Relaxed structures from a DFT study of Ti on Si's site at the Lomer edge dislocation in Si (Fd-3m)

They can include metastable forms and reference structures, such as a clean host or a free molecule. Learned potentials proposed many of the starting structures, and made any amorphous part.

The defect in the dipole's cell (Si559Ti, charge -2), relaxed in r2SCAN:
560
Lattice="19.118 -19.3038 -1.9265 19.1181 19.3038 1.9234 0 0 15.3992" pbc="T T T"
Si 19.207 -17.247 0
Si 21.223 -15.867 -0.001
Si 17.407 -15.827 0.007
Si 15.895 -11.682 -0.001
Si 19.634 -11.737 -0.001
Si 23.472 -11.737 -0.002
Si 12.127 -11.559 -0.001
Si 25.449 -10.374 -0.001
Si 10.194 -10.295 0
Si 14.051 -10.295 -0.001
Si 17.785 -10.32 -0.001
Si 21.557 -10.345 -0.002
Si 8.277 -6.475 0
Si 12.119 -6.473 -0.001
Si 15.83 -6.309 -0.001
Si 19.533 -6.197 -0.002
Si 23.398 -6.167 -0.003
Si 27.337 -6.067 0.008
Si 31.284 -6.066 0.01
Si 10.197 -5.24 -0.001
Si 6.494 -5.025 0
Si 13.901 -5.023 -0.001
Si 17.582 -4.814 -0.002
Si 21.393 -4.805 -0.004
Si 25.285 -4.737 -0.012
Si 29.31 -4.668 -0.024
Si 33.339 -4.736 -0.011
Si 9.009 -1.245 -0.001
Si 11.391 -1.243 0
Si 5.42 -0.765 0.001
Si 14.979 -0.764 -0.001
Si 1.554 -0.706 0.001
Si 18.836 -0.71 0
Si 22.697 -0.667 -0.002
Si 35.922 -0.659 -0.003
Si 26.569 -0.508 -0.006
Si 32.049 -0.504 -0.005
Si 18.851 -18.593 1.923
Si 17.59 -14.476 1.929
Si 21.4 -14.496 1.924
Si 19.54 -13.101 1.926
Si 23.4 -13.138 1.924
Si 15.825 -12.996 1.924
Si 10.196 -9.014 1.924
Si 14.053 -9.01 1.924
Si 17.786 -8.984 1.924
Si 21.556 -8.954 1.923
Si 25.443 -8.948 1.931
Si 29.312 -8.927 1.922
Si 8.264 -7.75 1.925
Si 12.128 -7.749 1.924
Si 15.896 -7.623 1.924
Si 19.631 -7.564 1.923
Si 23.473 -7.57 1.922
Si 27.361 -7.502 1.926
Si 10.199 -3.993 1.924
Si 6.588 -3.723 1.925
Si 13.812 -3.72 1.924
Si 17.393 -3.458 1.923
Si 21.214 -3.434 1.921
Si 25.157 -3.342 1.914
Si 33.464 -3.34 1.915
Si 29.308 -3.111 1.865
Si 8.511 -2.479 1.924
Si 11.888 -2.478 1.925
Si 4.992 -2.099 1.925
Si 15.41 -2.098 1.923
Si 19.203 -2.054 1.923
Si 23.056 -2.022 1.919
Si 35.572 -2.017 1.919
Si 27.041 -1.883 1.896
Si 31.579 -1.882 1.896
Si 7.947 1.895 1.925
Si 12.449 1.896 1.925
Si 3.947 2.023 1.926
Si 16.44 2.026 1.925
Si 20.291 2.057 1.925
Si 24.068 2.119 1.937
Si 34.548 2.121 1.936
Si 27.623 2.472 1.914
Si 30.996 2.472 1.915
Si 10.199 3.111 1.925
Si 6.051 3.342 1.925
Si 14.342 3.345 1.925
Si 18.283 3.438 1.925
Si 22.093 3.474 1.932
Si 25.695 3.714 1.922
Si 32.922 3.717 1.922
Si 29.309 3.989 1.922
Si 8.259 7.482 1.925
Si 12.129 7.483 1.925
Si 16.034 7.568 1.926
Si 19.871 7.566 1.925
Si 23.61 7.62 1.923
Si 27.379 7.743 1.923
Si 10.195 8.925 1.925
Si 14.059 8.931 1.926
Si 17.95 8.959 1.925
Si 21.721 8.982 1.924
Si 25.455 9.006 1.924
Si 23.684 12.992 1.923
Si 16.109 13.14 1.924
Si 19.979 13.108 1.925
Si 18.118 14.498 1.923
Si 21.933 14.487 1.924
Si 19.201 -17.25 3.848
Si 21.218 -15.869 3.847
Si 17.393 -15.84 3.848
Si 15.894 -11.682 3.849
Si 19.637 -11.733 3.849
Si 12.127 -11.558 3.849
Si 10.194 -10.295 3.849
Si 14.05 -10.295 3.849
Si 17.784 -10.321 3.849
Si 21.559 -10.343 3.848
Si 8.277 -6.474 3.85
Si 12.12 -6.472 3.849
Si 15.832 -6.308 3.849
Si 19.537 -6.195 3.847
Si 23.401 -6.167 3.846
Si 27.351 -6.034 3.837
Si 31.27 -6.031 3.838
Si 10.198 -5.24 3.849
Si 6.493 -5.025 3.849
Si 13.903 -5.022 3.849
Si 17.586 -4.814 3.847
Si 21.4 -4.804 3.846
Si 25.291 -4.736 3.842
Si 33.334 -4.735 3.843
Si 29.311 -4.555 3.824
Si 9.009 -1.245 3.849
Si 11.392 -1.243 3.85
Si 14.984 -0.765 3.848
Si 1.543 -0.709 3.85
Si 18.847 -0.713 3.848
Si 22.716 -0.675 3.846
Si 35.904 -0.666 3.846
Si 26.656 -0.552 3.838
Si 31.961 -0.547 3.837
Si 7.551 0.544 3.849
Si 12.849 0.547 3.849
Si 3.608 0.667 3.85
Si 16.787 0.675 3.849
Si 20.654 0.713 3.848
Si 24.517 0.768 3.847
Si 34.099 0.771 3.846
Si 28.115 1.239 3.843
Si 30.5 1.241 3.844
Si 6.176 4.74 3.85
Si 25.606 5.018 3.847
Si 33.014 5.02 3.846
Si 29.31 5.234 3.848
Si 23.676 6.306 3.848
Si 27.389 6.468 3.849
Si 31.231 6.47 3.848
Si 21.724 10.319 3.849
Si 25.457 10.292 3.848
Si 17.952 10.351 3.85
Si 16.036 11.736 3.849
Si 19.88 11.74 3.849
Si 23.614 11.679 3.848
Si 22.122 15.844 3.849
Si 18.295 15.871 3.847
Si 20.314 17.252 3.848
Si 23.472 -11.738 3.851
Si 25.448 -10.375 3.853
Si 5.415 -0.766 3.85
Si 10.197 4.574 3.85
Si 14.214 4.742 3.851
Si 18.104 4.807 3.85
Si 21.912 4.824 3.855
Si 8.236 6.037 3.85
Si 12.157 6.039 3.851
Si 16.107 6.169 3.851
Si 19.964 6.202 3.852
Si 14.064 10.357 3.858
Si 12.148 11.802 3.853
Si 18.851 -18.593 5.773
Si 17.589 -14.478 5.767
Si 21.397 -14.499 5.772
Si 19.539 -13.103 5.77
Si 23.397 -13.143 5.772
Si 15.825 -12.996 5.773
Si 10.196 -9.013 5.774
Si 14.053 -9.01 5.774
Si 17.787 -8.983 5.773
Si 21.559 -8.953 5.772
Si 25.454 -8.93 5.772
Si 29.311 -8.92 5.772
Si 8.263 -7.749 5.774
Si 12.128 -7.748 5.774
Si 15.897 -7.622 5.773
Si 19.633 -7.563 5.772
Si 23.476 -7.566 5.772
Si 27.381 -7.472 5.772
Si 10.2 -3.993 5.774
Si 6.588 -3.723 5.774
Si 13.813 -3.72 5.774
Si 17.396 -3.459 5.772
Si 21.218 -3.435 5.772
Si 25.163 -3.343 5.772
Si 33.459 -3.341 5.773
Si 29.309 -3.109 5.772
Si 8.51 -2.479 5.774
Si 11.889 -2.478 5.774
Si 4.99 -2.1 5.775
Si 15.412 -2.098 5.773
Si 19.207 -2.055 5.773
Si 23.061 -2.024 5.773
Si 35.567 -2.019 5.772
Si 27.055 -1.891 5.772
Si 31.566 -1.889 5.772
Si 7.945 1.894 5.774
Si 12.45 1.895 5.774
Si 3.943 2.021 5.774
Si 16.444 2.024 5.774
Si 20.298 2.053 5.773
Si 24.092 2.098 5.773
Si 34.523 2.1 5.771
Si 27.62 2.471 5.772
Si 30.998 2.471 5.773
Si 10.199 3.11 5.774
Si 6.049 3.341 5.774
Si 14.344 3.343 5.775
Si 18.288 3.435 5.774
Si 22.106 3.461 5.774
Si 25.696 3.715 5.772
Si 32.92 3.718 5.772
Si 29.309 3.987 5.772
Si 8.26 7.484 5.776
Si 12.129 7.484 5.776
Si 16.035 7.567 5.779
Si 19.869 7.57 5.774
Si 23.611 7.62 5.773
Si 27.38 7.744 5.773
Si 10.195 8.93 5.775
Si 14.061 8.929 5.781
Si 17.948 8.961 5.775
Si 21.722 8.982 5.774
Si 25.455 9.007 5.773
Si 23.682 12.993 5.773
Si 16.107 13.141 5.773
Si 19.975 13.11 5.774
Si 18.112 14.499 5.773
Si 21.929 14.487 5.773
Si 19.206 -17.248 7.697
Si 21.221 -15.868 7.697
Si 17.407 -15.827 7.69
Si 15.895 -11.683 7.698
Si 19.634 -11.737 7.696
Si 23.471 -11.739 7.692
Si 12.127 -11.559 7.698
Si 25.447 -10.375 7.69
Si 10.194 -10.296 7.699
Si 14.051 -10.296 7.698
Si 17.784 -10.321 7.697
Si 21.557 -10.345 7.696
Si 8.277 -6.474 7.699
Si 12.12 -6.472 7.699
Si 15.832 -6.308 7.698
Si 19.537 -6.196 7.697
Si 23.401 -6.167 7.698
Si 27.351 -6.034 7.707
Si 31.27 -6.032 7.707
Si 10.198 -5.24 7.699
Si 6.493 -5.025 7.699
Si 13.903 -5.022 7.699
Si 17.586 -4.814 7.698
Si 21.4 -4.804 7.698
Si 25.29 -4.736 7.701
Si 33.334 -4.735 7.702
Si 29.311 -4.555 7.72
Si 9.009 -1.245 7.698
Si 11.392 -1.243 7.699
Si 5.415 -0.766 7.699
Si 14.984 -0.765 7.698
Si 1.543 -0.709 7.7
Si 18.848 -0.713 7.698
Si 22.716 -0.675 7.698
Si 35.904 -0.666 7.698
Si 26.656 -0.552 7.707
Si 31.961 -0.547 7.707
Si 7.551 0.543 7.699
Si 12.849 0.547 7.699
Si 3.608 0.667 7.699
Si 16.787 0.675 7.699
Si 20.654 0.712 7.698
Si 24.517 0.768 7.699
Si 34.099 0.771 7.698
Si 28.115 1.239 7.7
Si 30.5 1.241 7.701
Si 10.196 4.572 7.699
Si 6.175 4.739 7.698
Si 14.215 4.741 7.699
Si 18.106 4.804 7.698
Si 21.912 4.824 7.692
Si 25.606 5.017 7.698
Si 33.014 5.019 7.698
Si 29.31 5.234 7.697
Si 8.237 6.035 7.698
Si 12.157 6.037 7.699
Si 16.111 6.163 7.699
Si 19.964 6.202 7.696
Si 23.677 6.305 7.698
Si 27.389 6.468 7.697
Si 31.231 6.469 7.696
Si 21.722 10.32 7.698
Si 25.457 10.292 7.698
Si 14.052 10.375 7.699
Si 17.95 10.352 7.699
Si 16.033 11.74 7.699
Si 19.877 11.742 7.699
Si 23.613 11.68 7.698
Si 12.127 11.833 7.699
Si 22.119 15.844 7.699
Si 18.291 15.87 7.699
Si 20.31 17.251 7.698
Si 18.862 -18.591 9.623
Si 17.589 -14.479 9.621
Si 21.4 -14.496 9.621
Si 19.539 -13.103 9.622
Si 23.4 -13.138 9.62
Si 15.826 -12.996 9.623
Si 10.196 -9.015 9.624
Si 14.053 -9.011 9.623
Si 17.786 -8.985 9.622
Si 21.556 -8.956 9.621
Si 25.442 -8.949 9.613
Si 29.311 -8.928 9.622
Si 8.264 -7.75 9.624
Si 12.128 -7.749 9.623
Si 15.896 -7.623 9.623
Si 19.631 -7.565 9.622
Si 23.472 -7.571 9.622
Si 27.36 -7.504 9.617
Si 10.199 -3.993 9.624
Si 6.588 -3.723 9.624
Si 13.812 -3.72 9.623
Si 17.393 -3.458 9.622
Si 21.214 -3.434 9.623
Si 25.157 -3.342 9.629
Si 33.464 -3.34 9.63
Si 8.511 -2.479 9.623
Si 11.888 -2.478 9.624
Si 4.992 -2.099 9.625
Si 15.41 -2.098 9.623
Si 19.203 -2.054 9.624
Si 23.056 -2.022 9.626
Si 35.572 -2.017 9.625
Si 27.041 -1.883 9.648
Si 31.579 -1.882 9.649
Si 7.947 1.895 9.623
Si 12.449 1.896 9.623
Si 3.946 2.022 9.623
Si 16.44 2.025 9.623
Si 20.292 2.056 9.622
Si 24.068 2.119 9.609
Si 34.547 2.12 9.608
Si 27.622 2.471 9.629
Si 30.996 2.471 9.63
Si 10.199 3.11 9.623
Si 6.051 3.341 9.623
Si 14.342 3.344 9.624
Si 18.284 3.436 9.624
Si 22.093 3.474 9.616
Si 25.695 3.714 9.623
Si 32.921 3.716 9.623
Si 29.309 3.989 9.622
Si 8.26 7.483 9.622
Si 12.129 7.484 9.622
Si 16.035 7.566 9.62
Si 19.871 7.566 9.622
Si 23.61 7.619 9.622
Si 27.379 7.743 9.622
Si 10.195 8.93 9.623
Si 14.061 8.929 9.618
Si 17.95 8.959 9.623
Si 21.721 8.982 9.622
Si 25.455 9.006 9.622
Si 23.682 12.993 9.623
Si 16.107 13.14 9.625
Si 19.975 13.109 9.624
Si 18.112 14.499 9.625
Si 21.929 14.487 9.623
Si 29.308 -3.112 9.68
Si 19.208 -17.246 11.548
Si 21.223 -15.866 11.547
Si 17.404 -15.831 11.548
Si 15.895 -11.682 11.548
Si 19.635 -11.737 11.547
Si 23.472 -11.737 11.546
Si 12.127 -11.559 11.548
Si 25.449 -10.374 11.545
Si 10.194 -10.296 11.549
Si 14.051 -10.296 11.548
Si 17.785 -10.321 11.548
Si 21.557 -10.345 11.547
Si 8.277 -6.475 11.549
Si 12.119 -6.473 11.548
Si 15.83 -6.309 11.548
Si 19.533 -6.197 11.546
Si 23.397 -6.168 11.546
Si 27.336 -6.068 11.534
Si 31.284 -6.066 11.535
Si 10.197 -5.24 11.549
Si 6.494 -5.025 11.549
Si 13.901 -5.023 11.548
Si 17.581 -4.814 11.547
Si 21.393 -4.805 11.548
Si 9.009 -1.246 11.548
Si 11.391 -1.243 11.549
Si 5.42 -0.765 11.549
Si 14.979 -0.764 11.547
Si 1.554 -0.706 11.548
Si 18.836 -0.71 11.547
Si 22.697 -0.667 11.547
Si 35.922 -0.66 11.547
Si 26.568 -0.508 11.55
Si 32.049 -0.504 11.549
Si 7.554 0.544 11.549
Si 12.846 0.548 11.549
Si 3.614 0.669 11.549
Si 16.78 0.676 11.548
Si 20.642 0.715 11.548
Si 24.478 0.802 11.528
Si 34.138 0.804 11.528
Si 10.196 4.574 11.548
Si 6.176 4.74 11.547
Si 14.214 4.742 11.548
Si 18.103 4.807 11.548
Si 21.912 4.822 11.546
Si 25.604 5.017 11.548
Si 33.016 5.019 11.547
Si 29.311 5.236 11.547
Si 8.236 6.037 11.547
Si 12.157 6.039 11.548
Si 16.106 6.169 11.548
Si 19.964 6.201 11.548
Si 23.675 6.306 11.547
Si 27.388 6.468 11.547
Si 31.232 6.469 11.546
Si 17.953 10.349 11.548
Si 21.724 10.318 11.547
Si 25.458 10.291 11.547
Si 14.064 10.357 11.541
Si 16.037 11.735 11.549
Si 19.88 11.74 11.548
Si 23.614 11.679 11.547
Si 12.147 11.802 11.544
Si 22.122 15.844 11.548
Si 18.295 15.87 11.55
Si 20.314 17.252 11.548
Si 25.285 -4.737 11.555
Si 29.309 -4.669 11.568
Si 33.339 -4.736 11.556
Si 28.108 1.224 11.551
Si 30.507 1.226 11.551
Si 18.863 -18.59 13.473
Si 17.589 -14.479 13.474
Si 21.401 -14.496 13.473
Si 19.539 -13.103 13.473
Si 23.4 -13.138 13.472
Si 15.826 -12.996 13.473
Si 10.196 -9.015 13.474
Si 14.053 -9.011 13.473
Si 17.786 -8.984 13.473
Si 21.557 -8.954 13.472
Si 25.447 -8.942 13.472
Si 29.311 -8.931 13.472
Si 8.263 -7.75 13.474
Si 12.128 -7.749 13.473
Si 15.896 -7.623 13.473
Si 19.631 -7.563 13.472
Si 23.474 -7.57 13.471
Si 27.369 -7.497 13.471
Si 10.2 -3.994 13.474
Si 6.593 -3.724 13.474
Si 13.807 -3.721 13.473
Si 17.379 -3.459 13.472
Si 21.179 -3.435 13.471
Si 25.088 -3.326 13.471
Si 33.534 -3.324 13.472
Ti 29.31 -2.947 13.471
Si 8.513 -2.479 13.473
Si 11.886 -2.478 13.474
Si 5 -2.099 13.474
Si 15.401 -2.098 13.473
Si 19.182 -2.052 13.473
Si 23.01 -2.028 13.472
Si 35.617 -2.024 13.472
Si 26.9 -1.826 13.471
Si 31.724 -1.822 13.472
Si 7.947 1.895 13.474
Si 12.448 1.896 13.474
Si 3.947 2.023 13.474
Si 16.439 2.027 13.473
Si 20.29 2.058 13.473
Si 24.073 2.114 13.473
Si 34.543 2.117 13.471
Si 27.624 2.472 13.472
Si 30.994 2.472 13.472
Si 10.199 3.112 13.474
Si 6.051 3.342 13.473
Si 14.341 3.345 13.474
Si 18.282 3.438 13.474
Si 22.096 3.47 13.473
Si 25.696 3.713 13.472
Si 32.921 3.716 13.472
Si 29.309 3.99 13.472
Si 8.259 7.482 13.473
Si 12.129 7.483 13.473
Si 16.034 7.568 13.473
Si 19.871 7.567 13.473
Si 23.61 7.62 13.473
Si 27.379 7.743 13.472
Si 10.195 8.925 13.473
Si 14.059 8.931 13.473
Si 17.95 8.959 13.474
Si 21.721 8.982 13.473
Si 25.455 9.006 13.472
Si 23.684 12.992 13.472
Si 16.11 13.14 13.474
Si 19.979 13.108 13.472
Si 18.118 14.498 13.475
Si 21.933 14.486 13.473
Si 7.554 0.545 15.399
Si 12.846 0.549 15.399
Si 3.615 0.669 15.4
Si 16.78 0.677 15.399
Si 20.641 0.716 15.398
Si 24.479 0.801 15.416
Si 34.139 0.804 15.415
Si 28.108 1.224 15.392
Si 30.508 1.225 15.393
Si 10.197 4.574 15.399
Si 6.176 4.74 15.399
Si 14.214 4.742 15.399
Si 18.103 4.807 15.399
Si 21.912 4.822 15.4
Si 25.604 5.017 15.397
Si 33.016 5.019 15.396
Si 29.311 5.236 15.397
Si 8.236 6.036 15.399
Si 12.157 6.038 15.399
Si 16.107 6.168 15.399
Si 19.964 6.201 15.399
Si 23.675 6.306 15.398
Si 27.388 6.468 15.398
Si 31.232 6.469 15.397
Si 21.723 10.319 15.398
Si 25.457 10.291 15.398
Si 14.058 10.363 15.399
Si 17.952 10.35 15.399
Si 16.035 11.736 15.399
Si 19.879 11.741 15.398
Si 23.614 11.679 15.398
Si 12.138 11.808 15.399
Si 22.136 15.843 15.398
Si 18.329 15.869 15.399
Si 20.334 17.253 15.398
